Relaxed structures: I4/mmm In(110) on P63/mmc Ru(0001)

3 cells of In(110) on 5 of Ru(0001), with [001] along [1-100]; the film is strained by −1.0% and −3.8% in the plane and +5.3% along its normal. The learned potential PET-MAD placed the film on the substrate, for up to three pairs of terminations. DFT then relaxed up to 6 Å on each side of the interface, with the rest of the substrate held and the rest of the film rigid, and the same atoms of each slab alone.

The interface (In15Ru30), relaxed in r2SCAN+rVV10:
45
Lattice="0 4.6751 0 -6.7479 -2.3375 0 0 0 35.84" pbc="T T F"
Ru -6.747 -0.78 6.72
Ru -4.048 -0.78 6.72
Ru -5.397 1.557 6.72
Ru -2.698 1.557 6.72
Ru -1.349 3.895 6.72
Ru -5.398 -1.558 8.772
Ru -4.049 0.779 8.772
Ru -1.349 0.779 8.772
Ru -2.699 3.117 8.772
Ru 0 3.117 8.772
Ru -4.049 -0.78 10.924
Ru -5.399 1.557 10.924
Ru -2.7 1.557 10.924
Ru -0.001 1.557 10.924
Ru -1.35 3.895 10.924
Ru -5.399 -1.56 13.074
Ru -4.046 0.776 13.079
Ru -1.355 0.777 13.078
Ru -2.699 3.115 13.077
Ru -0.006 3.113 13.079
Ru -4.052 -0.788 15.198
Ru -5.402 1.549 15.184
Ru -0.004 1.549 15.194
Ru -2.705 1.565 15.202
Ru -1.352 3.901 15.201
Ru -5.401 -1.579 17.238
Ru -6.737 0.757 17.25
Ru -4.064 0.76 17.252
Ru -1.361 0.786 17.262
Ru -2.69 3.125 17.265
In -5.384 -0.252 19.588
In -3.07 1.812 19.606
In -0.951 4.157 19.604
In -0.871 1.979 21.942
In -5.376 2.075 21.875
In -3.142 -0.361 21.95
In -5.389 -0.333 24.308
In -3.14 2.005 24.308
In -0.891 4.342 24.308
In -3.14 -0.339 26.722
In -5.39 1.999 26.722
In -0.891 1.999 26.722
In -5.389 -0.334 29.149
In -3.14 2.003 29.149
In -0.891 4.341 29.149

The strained slab of I4/mmm In(110) alone (In15), relaxed in r2SCAN+rVV10:
15
Lattice="0 4.6751 0 -6.7479 -2.3375 0 0 0 23.04" pbc="T T F"
In -5.376 -0.32 6.68
In -3.127 2.018 6.68
In -0.877 4.355 6.68
In -3.127 -0.322 9.107
In -5.376 2.016 9.107
In -0.878 2.016 9.107
In -5.375 -0.321 11.519
In -3.126 2.017 11.519
In -0.876 4.354 11.519
In -3.126 -0.326 13.933
In -5.375 2.011 13.933
In -0.877 2.011 13.933
In -5.375 -0.322 16.36
In -3.126 2.016 16.36
In -0.876 4.353 16.36
